Relaxed structures from a DFT study of OH adsorbed on bare β-Mo2N(001)

They can include metastable forms and reference structures, such as a clean host or a free molecule. Learned potentials proposed many of the starting structures, and made any amorphous part.

A slab (HMo64N32O), relaxed in r2SCAN+rVV10 with the first 48 atoms held:
98
Lattice="12.0144 0 0 0 12.0144 0 0 0 23" pbc="T T F"
Mo 3.004 0 5
Mo 9.011 0 5
Mo 0 3.004 5
Mo 6.007 3.004 5
Mo 3.004 6.007 5
Mo 9.011 6.007 5
Mo 0 9.011 5
Mo 6.007 9.011 5
N 4.505 1.502 5.111
N 10.513 1.502 5.111
N 1.502 4.505 5.111
N 7.509 4.505 5.111
N 4.505 7.509 5.111
N 10.513 7.509 5.111
N 1.502 10.513 5.111
N 7.509 10.513 5.111
Mo 0 0 5.221
Mo 6.007 0 5.221
Mo 3.004 3.004 5.221
Mo 9.011 3.004 5.221
Mo 0 6.007 5.221
Mo 6.007 6.007 5.221
Mo 3.004 9.011 5.221
Mo 9.011 9.011 5.221
Mo 1.502 1.502 6.975
Mo 7.509 1.502 6.975
Mo 4.505 4.505 6.975
Mo 10.513 4.505 6.975
Mo 1.502 7.509 6.975
Mo 7.509 7.509 6.975
Mo 4.505 10.513 6.975
Mo 10.513 10.513 6.975
N 3.004 0 7.085
N 9.011 0 7.085
N 0 3.004 7.085
N 6.007 3.004 7.085
N 3.004 6.007 7.085
N 9.011 6.007 7.085
N 0 9.011 7.085
N 6.007 9.011 7.085
Mo 4.505 1.502 7.196
Mo 10.513 1.502 7.196
Mo 1.502 4.505 7.196
Mo 7.509 4.505 7.196
Mo 4.505 7.509 7.196
Mo 10.513 7.509 7.196
Mo 1.502 10.513 7.196
Mo 7.509 10.513 7.196
N 1.499 1.499 9.035
Mo 0.013 0.013 9.141
N 7.51 1.502 9.079
N 4.502 4.502 9.08
N 10.515 4.504 9.081
N 1.502 7.509 9.079
N 7.51 7.51 9.086
N 4.504 10.515 9.081
N 10.512 10.511 9.07
Mo 6.006 -0.001 9.187
Mo 2.98 2.981 9.18
Mo 9.013 3.004 9.189
Mo 0 6.006 9.187
Mo 6.006 6.006 9.188
Mo 3.004 9.013 9.189
Mo 9.016 9.015 9.189
Mo 2.992 0.012 9.32
Mo 9.021 0.01 9.305
Mo 0.012 2.992 9.319
Mo 6.001 2.998 9.307
Mo 2.998 6.001 9.306
Mo 9.01 6.004 9.308
Mo 0.011 9.021 9.305
Mo 6.004 9.01 9.308
Mo 4.534 1.517 10.964
Mo 10.497 1.477 10.963
Mo 1.518 4.533 10.964
Mo 7.517 4.502 10.969
Mo 4.502 7.517 10.969
Mo 10.513 7.499 10.967
Mo 1.477 10.497 10.963
Mo 7.5 10.514 10.966
Mo 7.516 1.502 11.068
Mo 4.536 4.535 11.066
Mo 10.51 4.509 11.068
Mo 1.502 7.515 11.068
Mo 7.507 7.506 11.072
Mo 4.51 10.509 11.068
Mo 10.477 10.477 11.059
Mo 1.531 1.529 11.176
N 3.036 3.036 11.324
N 12 12 11.261
N 6.01 0.001 11.374
N 9.015 3.003 11.374
N 0.001 6.009 11.374
N 6.018 6.017 11.378
N 3.003 9.014 11.374
N 8.999 8.998 11.377
O 1.472 1.454 13.122
H 2.075 2.053 13.577

A slab (HMo64N32O), relaxed in r2SCAN+rVV10 with the first 48 atoms held:
98
Lattice="12.0144 0 0 0 12.0144 0 0 0 23" pbc="T T F"
Mo 3.004 0 5
Mo 9.011 0 5
Mo 0 3.004 5
Mo 6.007 3.004 5
Mo 3.004 6.007 5
Mo 9.011 6.007 5
Mo 0 9.011 5
Mo 6.007 9.011 5
N 4.505 1.502 5.111
N 10.513 1.502 5.111
N 1.502 4.505 5.111
N 7.509 4.505 5.111
N 4.505 7.509 5.111
N 10.513 7.509 5.111
N 1.502 10.513 5.111
N 7.509 10.513 5.111
Mo 0 0 5.221
Mo 6.007 0 5.221
Mo 3.004 3.004 5.221
Mo 9.011 3.004 5.221
Mo 0 6.007 5.221
Mo 6.007 6.007 5.221
Mo 3.004 9.011 5.221
Mo 9.011 9.011 5.221
Mo 1.502 1.502 6.975
Mo 7.509 1.502 6.975
Mo 4.505 4.505 6.975
Mo 10.513 4.505 6.975
Mo 1.502 7.509 6.975
Mo 7.509 7.509 6.975
Mo 4.505 10.513 6.975
Mo 10.513 10.513 6.975
N 3.004 0 7.085
N 9.011 0 7.085
N 0 3.004 7.085
N 6.007 3.004 7.085
N 3.004 6.007 7.085
N 9.011 6.007 7.085
N 0 9.011 7.085
N 6.007 9.011 7.085
Mo 4.505 1.502 7.196
Mo 10.513 1.502 7.196
Mo 1.502 4.505 7.196
Mo 7.509 4.505 7.196
Mo 4.505 7.509 7.196
Mo 10.513 7.509 7.196
Mo 1.502 10.513 7.196
Mo 7.509 10.513 7.196
N 1.503 1.511 9.086
N 7.514 1.5 9.083
Mo 3.013 3.006 9.082
N 4.515 4.501 9.059
N 10.508 4.512 9.074
N 1.505 7.512 9.078
N 7.504 7.502 9.087
N 4.512 10.517 9.074
N 10.52 10.518 9.091
Mo 0.011 0.037 9.22
Mo 6.002 0.017 9.202
Mo 9.006 3.006 9.18
Mo 6 5.995 9.193
Mo 11.998 6.023 9.183
Mo 3.003 9.009 9.181
Mo 9.009 9.011 9.184
Mo 9.019 0.001 9.317
Mo -0.001 2.998 9.304
Mo 6.031 3.022 9.301
Mo 2.998 5.999 9.295
Mo 9.006 6.004 9.311
Mo 0 9.009 9.305
Mo 6.017 9.017 9.302
Mo 3.019 12.011 9.297
Mo 1.502 4.535 10.947
Mo 4.387 1.462 11.022
Mo 10.518 1.504 10.986
Mo 7.514 4.498 10.976
Mo 4.502 7.511 10.964
Mo 10.512 7.515 10.972
Mo 1.495 10.474 10.954
Mo 7.509 10.513 10.977
Mo 1.547 1.381 11.12
Mo 7.479 1.492 11.071
Mo 10.533 4.486 11.063
Mo 4.556 4.564 11.053
Mo 1.512 7.475 11.065
Mo 7.516 7.528 11.074
Mo 4.543 10.476 11.058
Mo 10.509 10.493 11.078
N 2.979 3.096 11.158
N 9.004 2.997 11.361
N 6.036 6.037 11.385
N 11.989 6.019 11.374
N 3.001 9.002 11.363
N 9.012 9.014 11.378
N 6.003 12.004 11.382
N 11.986 11.979 11.401
O 2.974 1.101 12.695
H 3.022 0.212 13.068

A slab (HMo64N32O), relaxed in r2SCAN+rVV10 with the first 48 atoms held:
98
Lattice="12.0144 0 0 0 12.0144 0 0 0 23" pbc="T T F"
Mo 3.004 0 5
Mo 9.011 0 5
Mo 0 3.004 5
Mo 6.007 3.004 5
Mo 3.004 6.007 5
Mo 9.011 6.007 5
Mo 0 9.011 5
Mo 6.007 9.011 5
N 4.505 1.502 5.111
N 10.513 1.502 5.111
N 1.502 4.505 5.111
N 7.509 4.505 5.111
N 4.505 7.509 5.111
N 10.513 7.509 5.111
N 1.502 10.513 5.111
N 7.509 10.513 5.111
Mo 0 0 5.221
Mo 6.007 0 5.221
Mo 3.004 3.004 5.221
Mo 9.011 3.004 5.221
Mo 0 6.007 5.221
Mo 6.007 6.007 5.221
Mo 3.004 9.011 5.221
Mo 9.011 9.011 5.221
Mo 1.502 1.502 6.975
Mo 7.509 1.502 6.975
Mo 4.505 4.505 6.975
Mo 10.513 4.505 6.975
Mo 1.502 7.509 6.975
Mo 7.509 7.509 6.975
Mo 4.505 10.513 6.975
Mo 10.513 10.513 6.975
N 3.004 0 7.085
N 9.011 0 7.085
N 0 3.004 7.085
N 6.007 3.004 7.085
N 3.004 6.007 7.085
N 9.011 6.007 7.085
N 0 9.011 7.085
N 6.007 9.011 7.085
Mo 4.505 1.502 7.196
Mo 10.513 1.502 7.196
Mo 1.502 4.505 7.196
Mo 7.509 4.505 7.196
Mo 4.505 7.509 7.196
Mo 10.513 7.509 7.196
Mo 1.502 10.513 7.196
Mo 7.509 10.513 7.196
N 1.503 1.505 9.079
N 7.517 1.503 9.081
Mo 9.018 3.008 9.095
N 4.508 4.511 9.071
N 10.507 4.515 9.062
N 1.494 7.505 9.088
N 7.508 7.514 9.082
N 4.508 10.519 9.089
N 10.516 10.509 9.076
Mo 6.04 0.01 9.213
Mo 3.003 3.001 9.183
Mo 6.027 6.003 9.196
Mo 12.004 6.001 9.194
Mo 3.002 9.009 9.183
Mo 9.015 9.005 9.181
Mo 0.016 11.998 9.184
Mo 3.003 0.003 9.307
Mo 9 0.006 9.307
Mo 5.999 3.016 9.292
Mo 12.005 2.999 9.298
Mo 3.01 6.012 9.305
Mo 9.029 6.032 9.3
Mo 6.008 9.021 9.316
Mo 12.01 9.007 9.312
Mo 4.471 1.496 10.953
Mo 10.537 1.498 10.955
Mo 7.461 4.385 11.01
Mo 1.503 4.499 10.967
Mo 4.506 7.509 10.976
Mo 10.505 7.511 10.977
Mo 1.509 10.509 10.971
Mo 7.509 10.517 10.987
Mo 1.462 1.513 11.066
Mo 7.386 1.567 11.115
Mo 4.476 4.543 11.057
Mo 10.569 4.559 11.056
Mo 1.522 7.516 11.075
Mo 7.498 7.493 11.07
Mo 4.492 10.51 11.076
Mo 10.493 10.539 11.064
N 9.104 2.98 11.181
N 3.002 3.002 11.362
N 0.031 6.037 11.386
N 5.999 6.006 11.371
N 3.01 9.014 11.378
N 9.008 9.009 11.361
N 0.015 11.988 11.375
N 5.978 11.995 11.393
O 6.938 3.014 12.682
H 7.635 3.023 13.349

A slab (HMo64N32O), relaxed in rev-vdW-DF2 with the first 48 atoms held:
98
Lattice="12.0456 0 0 0 12.0456 0 0 0 23.0598" pbc="T T F"
Mo 3.012 0 5.013
Mo 9.034 0 5.013
Mo 0 3.012 5.013
Mo 6.023 3.012 5.013
Mo 3.012 6.023 5.013
Mo 9.034 6.023 5.013
Mo 0 9.034 5.013
Mo 6.023 9.034 5.013
N 4.517 1.506 5.124
N 10.54 1.506 5.124
N 1.506 4.517 5.124
N 7.529 4.517 5.124
N 4.517 7.529 5.124
N 10.54 7.529 5.124
N 1.506 10.54 5.124
N 7.529 10.54 5.124
Mo 0 0 5.235
Mo 6.023 0 5.235
Mo 3.012 3.012 5.235
Mo 9.034 3.012 5.235
Mo 0 6.023 5.235
Mo 6.023 6.023 5.235
Mo 3.012 9.034 5.235
Mo 9.034 9.034 5.235
Mo 1.506 1.506 6.993
Mo 7.529 1.506 6.993
Mo 4.517 4.517 6.993
Mo 10.54 4.517 6.993
Mo 1.506 7.529 6.993
Mo 7.529 7.529 6.993
Mo 4.517 10.54 6.993
Mo 10.54 10.54 6.993
N 3.012 0 7.103
N 9.034 0 7.103
N 0 3.012 7.103
N 6.023 3.012 7.103
N 3.012 6.023 7.103
N 9.034 6.023 7.103
N 0 9.034 7.103
N 6.023 9.034 7.103
Mo 4.517 1.506 7.215
Mo 10.54 1.506 7.215
Mo 1.506 4.517 7.215
Mo 7.529 4.517 7.215
Mo 4.517 7.529 7.215
Mo 10.54 7.529 7.215
Mo 1.506 10.54 7.215
Mo 7.529 10.54 7.215
N 1.503 1.504 9.062
N 7.529 1.506 9.105
N 4.514 4.514 9.106
N 10.543 4.516 9.108
N 1.506 7.529 9.105
N 7.53 7.53 9.11
N 4.515 10.543 9.108
N 10.539 10.539 9.098
Mo 0.012 0.012 9.167
Mo 6.021 0 9.209
Mo 2.991 2.991 9.201
Mo 9.037 3.012 9.211
Mo 0 6.021 9.21
Mo 6.023 6.022 9.209
Mo 3.012 9.037 9.211
Mo 9.038 9.038 9.211
Mo 3.001 0.012 9.338
Mo 9.044 0.01 9.325
Mo 0.012 3.001 9.338
Mo 6.017 3.006 9.326
Mo 3.006 6.017 9.326
Mo 9.035 6.02 9.327
Mo 0.01 9.044 9.326
Mo 6.02 9.034 9.327
Mo 4.545 1.521 11.002
Mo 10.525 1.483 11.002
Mo 1.521 4.545 11.003
Mo 7.535 4.516 11.008
Mo 4.515 7.534 11.008
Mo 10.54 7.521 11.006
Mo 1.483 10.525 11.002
Mo 7.522 10.54 11.006
Mo 7.534 1.506 11.1
Mo 4.545 4.544 11.099
Mo 10.538 4.521 11.101
Mo 1.506 7.534 11.1
Mo 7.527 7.527 11.104
Mo 4.521 10.537 11.101
Mo 10.508 10.508 11.094
Mo 1.532 1.531 11.209
N 3.041 3.041 11.342
N 12.031 12.03 11.287
N 6.026 0.001 11.391
N 9.037 3.011 11.391
N 0.001 6.026 11.391
N 6.032 6.032 11.394
N 3.011 9.037 11.391
N 9.024 9.024 11.396
O 1.474 1.464 13.159
H 2.081 2.069 13.622

A slab (HMo64N32O), relaxed in vdW-DF2 with the first 48 atoms held:
98
Lattice="12.3616 0 0 0 12.3616 0 0 0 23.6647" pbc="T T F"
Mo 3.091 0 5.145
Mo 9.271 0 5.145
Mo 0 3.091 5.145
Mo 6.181 3.091 5.145
Mo 3.091 6.181 5.145
Mo 9.271 6.181 5.145
Mo 0 9.271 5.145
Mo 6.181 9.271 5.145
N 4.635 1.545 5.259
N 10.817 1.545 5.259
N 1.545 4.635 5.259
N 7.726 4.635 5.259
N 4.635 7.726 5.259
N 10.817 7.726 5.259
N 1.545 10.817 5.259
N 7.726 10.817 5.259
Mo 0 0 5.372
Mo 6.181 0 5.372
Mo 3.091 3.091 5.372
Mo 9.271 3.091 5.372
Mo 0 6.181 5.372
Mo 6.181 6.181 5.372
Mo 3.091 9.271 5.372
Mo 9.271 9.271 5.372
Mo 1.545 1.545 7.177
Mo 7.726 1.545 7.177
Mo 4.635 4.635 7.177
Mo 10.817 4.635 7.177
Mo 1.545 7.726 7.177
Mo 7.726 7.726 7.177
Mo 4.635 10.817 7.177
Mo 10.817 10.817 7.177
N 3.091 0 7.29
N 9.271 0 7.29
N 0 3.091 7.29
N 6.181 3.091 7.29
N 3.091 6.181 7.29
N 9.271 6.181 7.29
N 0 9.271 7.29
N 6.181 9.271 7.29
Mo 4.635 1.545 7.404
Mo 10.817 1.545 7.404
Mo 1.545 4.635 7.404
Mo 7.726 4.635 7.404
Mo 4.635 7.726 7.404
Mo 10.817 7.726 7.404
Mo 1.545 10.817 7.404
Mo 7.726 10.817 7.404
N 1.536 1.536 9.33
N 10.814 10.814 9.344
Mo 12.36 12.36 9.346
N 7.725 1.545 9.358
N 4.629 4.629 9.369
N 10.819 4.632 9.361
N 1.545 7.724 9.358
N 7.733 7.733 9.367
N 4.632 10.819 9.361
Mo 6.176 0.002 9.459
Mo 3.061 3.061 9.484
Mo 9.271 3.095 9.465
Mo 0.002 6.176 9.459
Mo 6.188 6.188 9.454
Mo 3.095 9.271 9.464
Mo 9.281 9.281 9.47
Mo 3.085 0.024 9.63
Mo 9.286 0.017 9.611
Mo 0.024 3.085 9.63
Mo 6.183 3.095 9.615
Mo 3.095 6.183 9.616
Mo 9.268 6.172 9.617
Mo 0.016 9.286 9.611
Mo 6.172 9.268 9.617
Mo 4.681 1.548 11.312
Mo 10.812 1.492 11.299
Mo 7.729 4.635 11.318
Mo 1.547 4.68 11.312
Mo 4.635 7.729 11.318
Mo 10.822 7.705 11.311
Mo 1.492 10.812 11.298
Mo 7.705 10.822 11.311
Mo 7.762 1.552 11.407
Mo 10.815 4.628 11.409
Mo 4.671 4.67 11.412
Mo 7.725 7.726 11.416
Mo 1.552 7.762 11.407
Mo 10.748 10.748 11.401
Mo 4.628 10.815 11.409
Mo 1.658 1.66 11.53
N 12.357 12.357 11.493
N 6.191 0.007 11.693
N 9.283 3.095 11.702
N 3.174 3.174 11.705
N 0.007 6.191 11.693
N 6.197 6.197 11.702
N 9.246 9.246 11.718
N 3.095 9.283 11.702
O 1.511 1.512 13.504
H 2.075 2.075 14.058

A slab (HMo64N32O), relaxed in RPBE with the first 48 atoms held:
98
Lattice="12.137 0 0 0 12.137 0 0 0 23.2346" pbc="T T F"
Mo 3.035 0 5.051
Mo 9.103 0 5.051
Mo 0 3.035 5.051
Mo 6.068 3.035 5.051
Mo 3.035 6.068 5.051
Mo 9.103 6.068 5.051
Mo 0 9.103 5.051
Mo 6.068 9.103 5.051
N 4.551 1.517 5.163
N 10.62 1.517 5.163
N 1.517 4.551 5.163
N 7.586 4.551 5.163
N 4.551 7.586 5.163
N 10.62 7.586 5.163
N 1.517 10.62 5.163
N 7.586 10.62 5.163
Mo 0 0 5.274
Mo 6.068 0 5.274
Mo 3.035 3.035 5.274
Mo 9.103 3.035 5.274
Mo 0 6.068 5.274
Mo 6.068 6.068 5.274
Mo 3.035 9.103 5.274
Mo 9.103 9.103 5.274
Mo 1.517 1.517 7.046
Mo 7.586 1.517 7.046
Mo 4.551 4.551 7.046
Mo 10.62 4.551 7.046
Mo 1.517 7.586 7.046
Mo 7.586 7.586 7.046
Mo 4.551 10.62 7.046
Mo 10.62 10.62 7.046
N 3.035 0 7.157
N 9.103 0 7.157
N 0 3.035 7.157
N 6.068 3.035 7.157
N 3.035 6.068 7.157
N 9.103 6.068 7.157
N 0 9.103 7.157
N 6.068 9.103 7.157
Mo 4.551 1.517 7.269
Mo 10.62 1.517 7.269
Mo 1.517 4.551 7.269
Mo 7.586 4.551 7.269
Mo 4.551 7.586 7.269
Mo 10.62 7.586 7.269
Mo 1.517 10.62 7.269
Mo 7.586 10.62 7.269
N 1.515 1.516 9.135
N 7.586 1.517 9.179
N 4.55 4.549 9.179
N 10.623 4.549 9.181
N 1.517 7.586 9.179
N 7.587 7.587 9.184
N 4.549 10.623 9.181
N 10.618 10.617 9.168
Mo 0.015 0.015 9.258
Mo 6.067 0 9.298
Mo 3.009 3.01 9.294
Mo 9.105 3.035 9.299
Mo 0 6.067 9.297
Mo 6.069 6.069 9.296
Mo 3.035 9.105 9.299
Mo 9.106 9.106 9.296
Mo 3.022 0.013 9.417
Mo 9.111 0.009 9.399
Mo 0.014 3.022 9.417
Mo 6.064 3.03 9.4
Mo 3.03 6.064 9.401
Mo 9.103 6.065 9.403
Mo 0.009 9.111 9.399
Mo 6.065 9.103 9.403
Mo 4.582 1.531 11.086
Mo 10.603 1.492 11.085
Mo 7.593 4.548 11.091
Mo 1.531 4.582 11.085
Mo 4.548 7.592 11.091
Mo 10.621 7.577 11.088
Mo 1.492 10.603 11.085
Mo 7.577 10.621 11.088
Mo 7.592 1.517 11.179
Mo 4.58 4.58 11.176
Mo 10.618 4.554 11.179
Mo 1.517 7.592 11.179
Mo 7.583 7.583 11.183
Mo 4.555 10.617 11.179
Mo 10.585 10.585 11.169
Mo 1.547 1.546 11.302
N 12.119 12.119 11.391
N 6.072 0.001 11.5
N 9.106 3.033 11.498
N 3.068 3.069 11.451
N 0.001 6.071 11.5
N 6.077 6.077 11.501
N 3.034 9.105 11.498
N 9.092 9.092 11.501
O 1.482 1.475 13.276
H 2.096 2.081 13.72
